Relaxed surfaces of Sc4Se3S2 (R-3m)

Miller indices refer to the conventional cell with roughly a = 3.8 Å, c = 44.9 Å. A slab's termination, or an adsorbate's site, needn't be the most stable one. Unless it was free, the lattice is the bulk crystal's, which may come from another functional.

A (0001) slab (2 S, 4 Sc and 3 Se atoms), relaxed in r2SCAN+rVV10:
9
Lattice="3.7692 0 0 -1.8846 3.2642 0 0 0 27.178" pbc="T T F"
Se 0 0 7.456
Sc 0 2.176 8.855
S 1.885 1.088 10.521
Sc 0 0 12.01
Se 0 2.176 13.589
Sc 1.885 1.088 15.168
S 0 0 16.657
Sc 0 2.176 18.323
Se 1.885 1.088 19.722
